Relaxed structures from a DFT study of WCl5 adsorbed on a free monolayer of MoS2

They can include metastable forms and reference structures, such as a clean host or a free molecule. Learned potentials proposed many of the starting structures, and made any amorphous part.

A slab (Cl5Mo16S32W, net moment 1 μB), relaxed in r2SCAN+rVV10 with the first atom held:
54
Lattice="12.6927 0 0 -6.3464 10.9922 0 0 0 24" pbc="T T F"
S 1.587 0.916 5
S 4.761 0.916 4.996
S 7.936 0.916 4.999
S 11.108 0.915 5.002
S 0.001 3.662 4.999
S 3.175 3.664 4.996
S 6.347 3.664 4.996
S 9.521 3.662 4.999
S -1.586 6.411 4.996
S 1.589 6.413 4.996
S 4.761 6.412 4.999
S 7.933 6.413 4.997
S -3.173 9.162 4.997
S 0.002 9.162 4.996
S 3.176 9.161 5
S 6.347 9.161 5.001
Mo 0 7.329 6.55
Mo 0.002 1.832 6.556
Mo 3.175 1.832 6.553
Mo 6.348 1.831 6.552
Mo 9.521 1.832 6.556
Mo -1.585 4.58 6.554
Mo 1.588 4.58 6.551
Mo 4.761 4.579 6.554
Mo 7.934 4.58 6.552
Mo -3.171 7.329 6.55
Mo 3.174 7.328 6.554
Mo 6.348 7.328 6.554
Mo -4.758 10.076 6.555
Mo -1.585 10.076 6.551
Mo 1.588 10.076 6.555
Mo 4.761 10.076 6.557
S 1.59 0.916 8.111
S 4.761 0.914 8.107
S 7.933 0.916 8.111
S 11.108 0.916 8.112
S 0.002 3.666 8.11
S 3.172 3.662 8.104
S 6.35 3.662 8.105
S 9.52 3.666 8.11
S -1.585 6.413 8.107
S 1.584 6.414 8.104
S 4.761 6.412 8.109
S 7.937 6.413 8.105
S -3.17 9.16 8.108
S 0 9.16 8.107
S 3.173 9.159 8.112
S 6.349 9.159 8.112
Cl 4.731 2.859 11.228
Cl 2.86 5.463 11.242
Cl 6.617 5.449 11.255
W 4.732 4.898 12.324
Cl 4.737 6.953 13.375
Cl 4.715 3.856 14.292

A slab (Cl5Mo16S32W, net moment 1 μB), relaxed in r2SCAN+rVV10 with the first atom held:
54
Lattice="12.6927 0 0 -6.3464 10.9922 0 0 0 24" pbc="T T F"
S 1.587 0.916 5
S 4.76 0.916 5.001
S 7.933 0.915 5.002
S 11.106 0.915 5.001
S 0 3.664 5.001
S 3.174 3.664 5.001
S 6.346 3.664 5
S 9.52 3.663 5
S -1.587 6.412 5.002
S 1.587 6.413 5.003
S 4.759 6.412 5.002
S 7.933 6.412 5
S -3.173 9.16 5.001
S 0.001 9.159 5.003
S 3.173 9.16 5.004
S 6.345 9.16 5.001
Mo 0 1.831 6.555
Mo 3.173 1.832 6.556
Mo 6.347 1.832 6.556
Mo 9.52 1.832 6.555
Mo -1.587 4.579 6.556
Mo 1.587 4.58 6.556
Mo 4.76 4.58 6.556
Mo 7.933 4.58 6.555
Mo -3.174 7.328 6.556
Mo 0 7.328 6.558
Mo 3.173 7.328 6.559
Mo 6.346 7.328 6.556
Mo -4.761 10.076 6.555
Mo -1.586 10.076 6.556
Mo 1.587 10.076 6.559
Mo 4.76 10.076 6.558
S 1.587 0.916 8.111
S 4.76 0.916 8.112
S 7.933 0.917 8.113
S 11.106 0.917 8.113
S 0.001 3.663 8.109
S 3.174 3.664 8.112
S 6.347 3.664 8.111
S 9.518 3.663 8.109
S -1.587 6.411 8.113
S 1.586 6.411 8.114
S 4.761 6.411 8.114
S 7.932 6.411 8.109
S -3.174 9.162 8.108
S -0.001 9.16 8.114
S 3.173 9.16 8.114
S 6.347 9.159 8.113
Cl -3.316 7.569 11.248
Cl -1.482 4.286 11.266
Cl 8.03 4.66 11.259
W -2.879 5.667 12.336
Cl -1.074 6.675 13.363
Cl 8.927 5.165 14.316

A slab (Cl5Mo16S32W, net moment 1 μB), relaxed in r2SCAN+rVV10 with the first atom held:
54
Lattice="12.6927 0 0 -6.3464 10.9922 0 0 0 24" pbc="T T F"
S 1.587 0.916 5
S 4.761 0.916 5.001
S 7.933 0.918 5
S 11.107 0.916 5.001
S -0.002 3.662 4.999
S 3.174 3.663 4.997
S 6.348 3.662 5.001
S 9.519 3.663 5.002
S -1.588 6.41 4.999
S 1.587 6.412 4.996
S 4.762 6.412 4.999
S 7.933 6.41 5.001
S -3.174 9.159 5
S 0 9.16 4.997
S 3.175 9.161 4.998
S 6.347 9.16 5
Mo 0.001 1.832 6.556
Mo 3.173 1.832 6.555
Mo 6.347 1.831 6.559
Mo 9.52 1.832 6.557
Mo -1.587 4.579 6.556
Mo 1.586 4.58 6.551
Mo 4.761 4.58 6.553
Mo 7.933 4.579 6.557
Mo -3.173 7.327 6.555
Mo 0 7.327 6.552
Mo 3.174 7.328 6.553
Mo 6.347 7.328 6.556
Mo -4.76 10.076 6.555
Mo -1.586 10.075 6.554
Mo 1.588 10.076 6.553
Mo 4.761 10.076 6.556
S 1.587 0.915 8.112
S 4.759 0.913 8.11
S 7.935 0.913 8.111
S 11.107 0.915 8.112
S 0.002 3.664 8.111
S 3.172 3.668 8.104
S 6.345 3.664 8.114
S 9.52 3.663 8.113
S -1.585 6.413 8.111
S 1.587 6.411 8.107
S 4.76 6.411 8.11
S 7.933 6.412 8.112
S -3.174 9.159 8.109
S 0.004 9.158 8.105
S 3.173 9.159 8.109
S 6.347 9.16 8.111
Cl 3.274 2.248 11.283
Cl -1.426 9.701 11.285
Cl 6.403 1.583 11.382
W 4.484 0.65 12.279
Cl -3.806 10.779 13.176
Cl 5.212 1.144 14.331

A slab (Cl5Mo16S32W, net moment 1 μB), relaxed in r2SCAN+rVV10 with the first atom held:
54
Lattice="12.6927 0 0 -6.3464 10.9922 0 0 0 24" pbc="T T F"
S 1.587 0.916 5
S 4.759 0.917 5.003
S 7.93 0.917 5.002
S 11.104 0.917 4.999
S 0 3.664 5
S 3.173 3.664 5.004
S 6.345 3.664 5.005
S 9.517 3.664 5.002
S -1.588 6.413 5
S 1.585 6.412 5.002
S 4.759 6.411 5.003
S 7.931 6.411 5.002
S -3.174 9.16 4.999
S -0.002 9.16 4.999
S 3.172 9.159 4.999
S 6.346 9.158 5
Mo -0.001 1.831 6.553
Mo 3.172 1.832 6.558
Mo 6.345 1.832 6.559
Mo 9.518 1.832 6.557
Mo -1.588 4.58 6.555
Mo 1.585 4.58 6.557
Mo 4.758 4.58 6.56
Mo 7.932 4.58 6.559
Mo -3.175 7.329 6.556
Mo -0.002 7.329 6.557
Mo 3.172 7.328 6.557
Mo 6.345 7.328 6.558
Mo -4.761 10.076 6.554
Mo -1.588 10.076 6.556
Mo 1.585 10.076 6.554
Mo 4.76 10.077 6.553
S 1.584 0.915 8.111
S 4.758 0.914 8.114
S 7.933 0.914 8.113
S 11.106 0.915 8.11
S -0.002 3.661 8.108
S 3.171 3.664 8.115
S 6.345 3.664 8.115
S 9.52 3.664 8.113
S -1.591 6.411 8.108
S 1.586 6.412 8.112
S 4.758 6.413 8.115
S 7.933 6.413 8.114
S -3.176 9.161 8.111
S -0.002 9.163 8.108
S 3.175 9.162 8.107
S 6.345 9.161 8.111
Cl -0.16 5.266 11.245
Cl 1.707 8.532 11.246
Cl -1.479 8.187 11.253
W 0.302 7.169 12.325
Cl 2.1 6.141 13.345
Cl -0.579 7.669 14.309
